Relaxed structures from a DFT study of interstitial O at the perfect screw dislocation in Si (Fd-3m)

They can include metastable forms and reference structures, such as a clean host or a free molecule. Learned potentials proposed many of the starting structures, and made any amorphous part.

The defect in the dipole's cell (OSi576), relaxed in r2SCAN:
577
Lattice="20.3435 -18.8596 1.9249 19.8426 18.8596 -1.9245 0 0 15.3992" pbc="T T T"
Si 28.89 9.815 -0.955
Si 13.283 8.967 -0.688
Si 26.658 9.07 -0.728
Si 13.279 6.611 -0.624
Si 15.503 9.774 -0.55
Si 24.412 13.01 -0.573
Si 17.764 5.876 -0.459
Si 24.44 5.926 -0.528
Si 19.973 9.04 -0.491
Si 22.195 9.845 -0.533
Si 15.501 12.133 -0.518
Si 22.189 12.203 -0.482
Si 19.982 6.683 -0.448
Si 17.72 12.935 -0.443
Si 17.791 3.522 -0.319
Si 17.698 15.29 -0.312
Si 19.91 16.106 -0.29
Si 13.57 -0.453 0.049
Si 15.734 0.363 -0.028
Si 39.056 0.386 0.012
Si 28.762 0.505 -0.022
Si 19.85 18.457 -0.045
Si 5.597 0.442 0.081
Si 24.642 -3.509 0.395
Si 13.504 -2.812 0.359
Si 5.487 2.786 0.358
Si 34.514 3.467 0.387
Si 26.86 -2.701 0.531
Si 32.289 2.647 0.505
Si 11.319 -3.702 0.643
Si 7.718 3.51 0.608
Si 11.306 -6.021 0.718
Si 7.711 5.885 0.703
Si 29.142 -6.664 0.841
Si 30.017 6.666 0.845
Si 30.021 9.026 0.92
Si 9.055 -6.686 1.044
Si 9.925 6.654 1.05
Si 9.925 9.019 0.971
Si 31.352 -5.88 1.186
Si 27.769 3.643 1.242
Si 27.773 5.974 1.17
Si 12.16 9.766 1.19
Si 25.546 9.851 1.241
Si 31.336 -3.497 1.287
Si 12.204 2.678 1.35
Si 14.41 5.844 1.346
Si 25.545 12.215 1.302
Si 6.763 -2.664 1.378
Si 16.632 6.646 1.44
Si 23.324 6.707 1.407
Si 16.625 9.003 1.39
Si 23.318 9.065 1.374
Si 18.846 9.807 1.433
Si 14.377 12.917 1.393
Si 4.545 -3.487 1.501
Si 33.575 -2.797 1.531
O 29.257 0.235 1.548
Si 25.575 2.789 1.531
Si 14.425 3.486 1.492
Si 21.105 5.904 1.484
Si 18.838 12.162 1.476
Si 21.056 12.968 1.465
Si 10.286 -0.55 1.603
Si 18.916 2.736 1.639
Si 21.128 3.547 1.616
Si 21.028 15.322 1.605
Si 33.44 -0.454 1.804
Si 25.547 0.433 1.845
Si 23.368 -0.38 1.919
Si 2.197 0.417 1.906
Si 12.405 0.354 1.883
Si 18.988 0.385 1.905
Si 35.676 0.359 1.91
Si 16.781 -0.432 1.955
Si 6.677 -0.339 2.027
Si 19.156 -16.122 2.18
Si 21.368 -15.306 2.202
Si 21.281 -3.538 2.21
Si 16.831 -2.785 2.186
Si 21.348 -12.95 2.332
Si 19.089 -6.7 2.338
Si 21.308 -5.894 2.349
Si 14.619 -3.589 2.29
Si 23.494 -2.725 2.257
Si 35.649 2.703 2.262
Si 4.361 3.575 2.284
Si 16.879 -12.222 2.372
Si 23.566 -12.147 2.408
Si 16.874 -9.863 2.423
Si 23.566 -9.789 2.44
Si 19.096 -9.057 2.381
Si 14.631 -5.944 2.42
Si 14.655 -13.028 2.461
Si 25.791 -6.624 2.516
Si 10.154 -2.773 2.511
Si 12.413 -9.092 2.622
Si 25.786 -8.98 2.578
Si 12.416 -6.743 2.63
Si 28.035 -3.479 2.59
Si 31.156 3.488 2.565
Si 28.027 -5.852 2.705
Si 8.814 2.868 2.654
Si 31.156 5.851 2.697
Si 8.711 0.562 2.931
Si 28.893 9.827 2.9
Si 7.934 -5.867 3.036
Si 11.059 5.85 3.042
Si 32.504 -6.74 3.105
Si 28.821 0.593 3.118
Si 28.908 2.904 3.137
Si 26.664 9.068 3.141
Si 7.946 -3.498 3.155
Si 30.237 -2.735 3.245
Si 11.061 3.483 3.182
Si 13.284 6.635 3.229
Si 26.665 6.709 3.151
Si 13.278 8.997 3.163
Si 24.441 5.93 3.328
Si 15.504 9.782 3.298
Si 22.192 9.839 3.313
Si 15.497 12.138 3.329
Si 24.408 13 3.265
Si 34.707 -3.586 3.449
Si 17.756 5.869 3.388
Si 19.976 6.677 3.397
Si 19.97 9.034 3.355
Si 22.186 12.196 3.363
Si 17.716 12.941 3.407
Si 3.394 -2.718 3.482
Si 15.564 2.697 3.474
Si 17.78 3.513 3.525
Si 24.459 3.575 3.454
Si 17.694 15.298 3.539
Si 36.921 -2.783 3.552
Si 22.247 2.767 3.562
Si 19.905 16.109 3.563
Si 3.243 -0.377 3.819
Si 36.868 -0.43 3.779
Si 26.743 -0.346 3.78
Si 15.606 0.355 3.829
Si 22.299 0.416 3.825
Si 39.077 0.385 3.832
Si 19.834 18.459 3.825
Si 13.38 -0.46 3.93
Si 20.106 -0.402 3.855
Si 5.408 0.437 3.898
Si 32.49 0.359 3.876
Si 22.494 -16.093 4.1
Si 18.026 -15.346 4.137
Si 17.952 -3.569 4.126
Si 20.163 -2.754 4.104
Si 24.631 -3.494 4.249
Si 13.49 -2.804 4.208
Si 5.473 2.795 4.209
Si 18.005 -12.99 4.276
Si 24.688 -12.931 4.335
Si 20.225 -12.181 4.266
Si 20.219 -9.824 4.308
Si 15.756 -6.726 4.332
Si 22.436 -6.661 4.3
Si 17.973 -5.924 4.257
Si 30.405 -0.56 4.329
Si 34.522 3.488 4.253
Si 13.541 -12.24 4.435
Si 15.758 -9.082 4.364
Si 22.442 -9.019 4.35
Si 24.657 -5.854 4.398
Si 26.847 -2.676 4.378
Si 32.301 2.684 4.396
Si 26.911 -12.149 4.506
Si 13.54 -9.887 4.5
Si 26.911 -9.794 4.519
Si 11.258 -3.527 4.458
Si 7.658 3.685 4.494
Si 11.265 -5.901 4.554
Si 7.67 6.004 4.569
Si 29.148 -6.682 4.693
Si 30.019 6.654 4.69
Si 29.14 -9.042 4.766
Si 9.93 9.025 4.822
Si 30.02 9.017 4.766
Si 9.05 -6.669 4.902
Si 9.923 6.667 4.895
Si 31.4 -6.018 5.019
Si 27.796 5.908 5.048
Si 31.408 -3.697 5.097
Si 12.161 9.771 5.066
Si 25.531 9.871 5.085
Si 6.772 -2.696 5.199
Si 12.213 2.649 5.226
Si 27.795 3.544 5.158
Si 14.409 5.832 5.192
Si 16.626 9.001 5.237
Si 23.312 9.067 5.224
Si 25.53 12.225 5.153
Si 4.55 -3.502 5.338
Si 14.433 3.469 5.345
Si 21.097 5.907 5.332
Si 16.631 6.641 5.289
Si 23.315 6.71 5.256
Si 18.848 9.806 5.28
Si 18.842 12.164 5.321
Si 14.385 12.912 5.252
Si 21.062 12.973 5.312
Si 33.596 -2.807 5.382
Si 25.571 2.79 5.39
Si 21.038 15.329 5.45
Si 8.69 0.532 5.452
Si 18.907 2.737 5.484
Si 21.118 3.552 5.462
Si 6.571 -0.372 5.732
Si 33.676 -0.448 5.696
Si 18.971 0.385 5.728
Si 25.651 0.445 5.69
Si 16.78 -0.434 5.756
Si 23.439 -0.374 5.773
Si 2.198 0.416 5.803
Si 35.839 0.363 5.772
Si 12.3 0.323 5.875
Si 19.163 -16.125 6.023
Si 21.375 -15.314 6.046
Si 16.825 -2.785 6.026
Si 14.614 -3.594 6.134
Si 21.284 -3.531 6.065
Si 23.499 -2.717 6.118
Si 35.679 2.703 6.107
Si 4.358 3.574 6.139
Si 21.353 -12.958 6.179
Si 16.884 -12.212 6.225
Si 19.099 -9.051 6.233
Si 19.092 -6.695 6.192
Si 21.311 -5.888 6.202
Si 14.663 -13.014 6.324
Si 23.572 -12.156 6.257
Si 16.878 -9.855 6.275
Si 23.565 -9.8 6.289
Si 14.631 -5.948 6.26
Si 12.408 -9.089 6.444
Si 25.792 -9.018 6.422
Si 12.408 -6.731 6.431
Si 25.785 -6.656 6.36
Si 28.009 -3.511 6.417
Si 8.822 2.754 6.361
Si 31.125 3.48 6.437
Si 28.012 -5.875 6.549
Si 10.163 -2.883 6.504
Si 31.136 5.851 6.555
Si 28.889 9.818 6.745
Si 10.266 -0.577 6.78
Si 30.398 -0.613 6.769
Si 7.917 -5.862 6.893
Si 11.042 5.845 6.886
Si 32.508 -6.736 7.001
Si 7.915 -3.497 7.033
Si 30.262 -2.922 6.962
Si 11.03 3.477 7.005
Si 26.646 6.741 6.968
Si 13.286 8.961 7.009
Si 26.652 9.086 6.971
Si 28.916 2.758 7.079
Si 13.28 6.607 7.074
Si 15.504 9.771 7.149
Si 24.41 13.011 7.124
Si 17.762 5.878 7.239
Si 24.434 5.933 7.173
Si 19.98 6.685 7.249
Si 19.972 9.041 7.207
Si 22.193 9.847 7.165
Si 15.505 12.129 7.181
Si 22.187 12.205 7.216
Si 34.713 -3.593 7.302
Si 3.413 -2.719 7.324
Si 15.579 2.707 7.332
Si 24.443 3.578 7.304
Si 17.723 12.933 7.257
Si 36.924 -2.785 7.412
Si 22.232 2.769 7.406
Si 17.789 3.523 7.379
Si 17.702 15.287 7.388
Si 19.913 16.104 7.41
Si 32.431 0.323 7.589
Si 22.272 0.416 7.644
Si 13.569 -0.452 7.747
Si 3.371 -0.375 7.678
Si 20.07 -0.403 7.689
Si 26.66 -0.376 7.712
Si 36.892 -0.435 7.679
Si 15.733 0.365 7.669
Si 39.075 0.387 7.707
Si 19.855 18.456 7.657
Si 5.596 0.441 7.779
Si 22.489 -16.091 7.96
Si 18.044 -15.338 7.984
Si 17.94 -3.565 7.973
Si 20.15 -2.753 7.952
Si 28.776 0.536 7.997
Si 18.015 -12.984 8.123
Si 20.233 -12.179 8.112
Si 22.436 -6.664 8.149
Si 17.964 -5.921 8.106
Si 24.64 -3.507 8.097
Si 13.503 -2.811 8.058
Si 5.486 2.785 8.057
Si 34.53 3.472 8.089
Si 24.69 -12.931 8.194
Si 20.223 -9.824 8.156
Si 15.752 -9.082 8.215
Si 22.444 -9.02 8.198
Si 15.745 -6.725 8.183
Si 24.659 -5.865 8.243
Si 26.86 -2.7 8.242
Si 32.311 2.65 8.214
Si 13.526 -12.23 8.288
Si 13.524 -9.865 8.349
Si 11.318 -3.701 8.343
Si 7.718 3.508 8.307
Si 26.905 -12.131 8.405
Si 26.908 -9.781 8.397
Si 11.307 -6.02 8.418
Si 7.71 5.882 8.403
Si 29.147 -6.678 8.541
Si 30.014 6.673 8.545
Si 29.145 -9.041 8.619
Si 30.021 9.032 8.62
Si 9.054 -6.683 8.743
Si 9.927 9.012 8.672
Si 9.926 6.649 8.75
Si 31.371 -5.934 8.887
Si 27.75 3.687 8.943
Si 27.762 6.008 8.87
Si 12.165 9.747 8.894
Si 25.54 9.862 8.941
Si 31.372 -3.572 8.981
Si 12.204 2.679 9.05
Si 14.409 5.845 9.048
Si 25.542 12.223 9.002
Si 6.762 -2.664 9.078
Si 16.632 6.646 9.14
Si 23.318 6.714 9.106
Si 16.625 9.002 9.091
Si 23.315 9.07 9.074
Si 18.846 9.807 9.134
Si 14.383 12.908 9.096
Si 4.543 -3.486 9.199
Si 33.593 -2.809 9.231
Si 25.564 2.796 9.23
Si 14.425 3.487 9.193
Si 21.1 5.907 9.183
Si 18.838 12.162 9.177
Si 21.056 12.968 9.166
Si 10.286 -0.548 9.302
Si 18.91 2.737 9.339
Si 21.12 3.551 9.316
Si 21.028 15.322 9.307
Si 33.523 -0.461 9.51
Si 25.498 0.435 9.543
Si 23.332 -0.381 9.619
Si 2.2 0.416 9.607
Si 12.405 0.355 9.582
Si 18.976 0.387 9.604
Si 35.733 0.359 9.608
Si 16.773 -0.431 9.654
Si 6.675 -0.339 9.727
Si 19.162 -16.121 9.879
Si 21.372 -15.305 9.901
Si 21.276 -3.54 9.909
Si 16.829 -2.784 9.886
Si 21.349 -12.95 10.032
Si 19.088 -6.7 10.038
Si 21.306 -5.894 10.049
Si 14.617 -3.589 9.989
Si 23.486 -2.724 9.956
Si 35.664 2.704 9.962
Si 4.362 3.575 9.984
Si 16.883 -12.219 10.072
Si 23.567 -12.148 10.107
Si 16.876 -9.861 10.123
Si 23.566 -9.79 10.14
Si 19.097 -9.057 10.08
Si 14.631 -5.944 10.119
Si 14.66 -13.024 10.163
Si 25.79 -6.63 10.214
Si 10.154 -2.772 10.21
Si 12.413 -9.089 10.321
Si 25.786 -8.985 10.277
Si 12.416 -6.741 10.329
Si 28.039 -3.5 10.281
Si 31.156 3.488 10.253
Si 28.027 -5.868 10.402
Si 8.813 2.868 10.355
Si 31.153 5.852 10.394
Si 28.797 0.567 10.498
Si 8.71 0.562 10.631
Si 28.892 9.832 10.599
Si 7.934 -5.864 10.735
Si 11.059 5.849 10.745
Si 32.516 -6.766 10.812
Si 28.908 2.874 10.779
Si 26.654 6.73 10.848
Si 26.659 9.084 10.841
Si 7.946 -3.495 10.854
Si 30.261 -2.806 10.901
Si 11.061 3.483 10.883
Si 13.284 6.633 10.934
Si 13.278 8.994 10.872
Si 24.435 5.937 11.026
Si 15.504 9.78 11.001
Si 22.191 9.84 11.015
Si 15.497 12.136 11.034
Si 24.408 13.001 10.968
Si 24.448 3.582 11.149
Si 17.756 5.87 11.089
Si 19.975 6.678 11.099
Si 19.97 9.034 11.057
Si 22.186 12.197 11.065
Si 17.716 12.94 11.11
Si 34.714 -3.596 11.151
Si 3.394 -2.719 11.184
Si 15.564 2.698 11.176
Si 17.779 3.513 11.228
Si 17.692 15.297 11.244
Si 36.926 -2.788 11.254
Si 22.239 2.77 11.26
Si 19.904 16.108 11.266
Si 26.767 -0.341 11.412
Si 3.242 -0.378 11.523
Si 36.884 -0.434 11.49
Si 15.605 0.356 11.532
Si 22.275 0.419 11.523
Si 32.534 0.363 11.529
Si 39.088 0.384 11.538
Si 19.832 18.458 11.535
Si 13.38 -0.459 11.631
Si 20.09 -0.403 11.554
Si 5.407 0.437 11.6
Si 30.425 -0.573 11.726
Si 22.495 -16.094 11.8
Si 18.037 -15.343 11.837
Si 17.949 -3.57 11.825
Si 20.159 -2.754 11.804
Si 24.637 -3.488 11.941
Si 13.49 -2.803 11.908
Si 5.473 2.795 11.91
Si 34.526 3.489 11.947
Si 18.01 -12.987 11.975
Si 24.688 -12.932 12.035
Si 20.229 -12.179 11.966
Si 20.222 -9.822 12.007
Si 22.444 -9.017 12.05
Si 15.755 -6.726 12.031
Si 22.438 -6.658 11.998
Si 17.972 -5.924 11.956
Si 13.54 -12.24 12.133
Si 15.758 -9.083 12.063
Si 24.661 -5.851 12.094
Si 26.857 -2.667 12.06
Si 32.307 2.683 12.079
Si 26.911 -12.151 12.206
Si 13.539 -9.887 12.2
Si 26.911 -9.797 12.219
Si 11.258 -3.525 12.157
Si 7.658 3.686 12.194
Si 11.266 -5.899 12.254
Si 7.67 6.005 12.269
Si 29.147 -6.689 12.392
Si 30.019 6.659 12.384
Si 29.14 -9.047 12.465
Si 9.929 9.027 12.524
Si 30.019 9.021 12.462
Si 9.05 -6.665 12.601
Si 9.922 6.669 12.596
Si 31.402 -6.033 12.715
Si 27.796 5.909 12.721
Si 31.411 -3.717 12.788
Si 27.795 3.545 12.8
Si 12.157 9.781 12.772
Si 25.532 9.871 12.791
Si 6.772 -2.696 12.899
Si 12.214 2.648 12.928
Si 14.409 5.831 12.896
Si 16.626 9 12.94
Si 23.312 9.067 12.926
Si 25.531 12.225 12.856
Si 4.55 -3.502 13.04
Si 14.433 3.469 13.048
Si 21.097 5.907 13.033
Si 16.631 6.641 12.992
Si 23.315 6.71 12.958
Si 18.848 9.806 12.982
Si 18.842 12.163 13.023
Si 14.379 12.916 12.954
Si 21.062 12.972 13.014
Si 33.592 -2.813 13.076
Si 25.574 2.794 13.072
Si 8.691 0.532 13.152
Si 18.908 2.737 13.186
Si 21.119 3.552 13.164
Si 21.039 15.329 13.152
Si 25.653 0.446 13.333
Si 33.656 -0.451 13.388
Si 6.572 -0.372 13.432
Si 23.44 -0.374 13.446
Si 18.971 0.385 13.434
Si 16.78 -0.434 13.459
Si 2.196 0.415 13.508
Si 35.825 0.359 13.469
Si 12.3 0.323 13.577
Si 19.166 -16.125 13.725
Si 21.377 -15.314 13.748
Si 16.825 -2.784 13.726
Si 14.615 -3.594 13.834
Si 21.288 -3.531 13.762
Si 23.503 -2.716 13.811
Si 35.673 2.7 13.806
Si 4.358 3.575 13.84
Si 21.354 -12.958 13.88
Si 16.885 -12.211 13.924
Si 19.1 -9.05 13.933
Si 19.093 -6.694 13.891
Si 21.312 -5.887 13.9
Si 14.664 -13.013 14.021
Si 23.573 -12.155 13.957
Si 16.879 -9.854 13.975
Si 23.565 -9.799 13.989
Si 14.631 -5.948 13.96
Si 12.408 -9.087 14.143
Si 25.792 -9.017 14.121
Si 12.408 -6.73 14.131
Si 25.786 -6.655 14.057
Si 28.006 -3.506 14.1
Si 8.822 2.755 14.061
Si 31.129 3.493 14.118
Si 28.01 -5.871 14.243
Si 10.164 -2.883 14.204
Si 30.379 -0.601 14.166
Si 31.139 5.859 14.247
Si 10.266 -0.577 14.481
Si 7.917 -5.862 14.594
Si 30.25 -2.881 14.614
Si 11.042 5.846 14.586
Si 32.499 -6.722 14.711
Si 7.916 -3.497 14.733
Si 28.911 2.783 14.71
Si 11.029 3.478 14.705
Si 26.657 6.72 14.665
Si 34.702 -3.589 15.005
Si 3.413 -2.719 15.026
Si 15.581 2.705 15.034
Si 24.455 3.57 15
Si 36.914 -2.782 15.114
Si 22.242 2.766 15.104
Si 32.355 0.32 15.245
Si 22.297 0.413 15.341
Si 3.373 -0.375 15.38
Si 20.087 -0.402 15.389
Si 26.633 -0.387 15.356
Si 36.864 -0.432 15.387
Si 22.489 -16.091 15.662
Si 18.04 -15.34 15.683
Si 17.944 -3.564 15.673
Si 20.156 -2.753 15.651
Si 18.013 -12.986 15.823
Si 20.231 -12.18 15.812
Si 22.436 -6.665 15.848
Si 17.966 -5.92 15.806
Si 24.69 -12.929 15.895
Si 20.223 -9.825 15.855
Si 15.753 -9.08 15.914
Si 22.443 -9.021 15.898
Si 15.747 -6.723 15.883
Si 24.659 -5.866 15.941
Si 13.528 -12.226 15.984
Si 13.525 -9.862 16.047
Si 26.905 -12.128 16.105
Si 26.908 -9.776 16.097
Si 29.143 -9.03 16.318
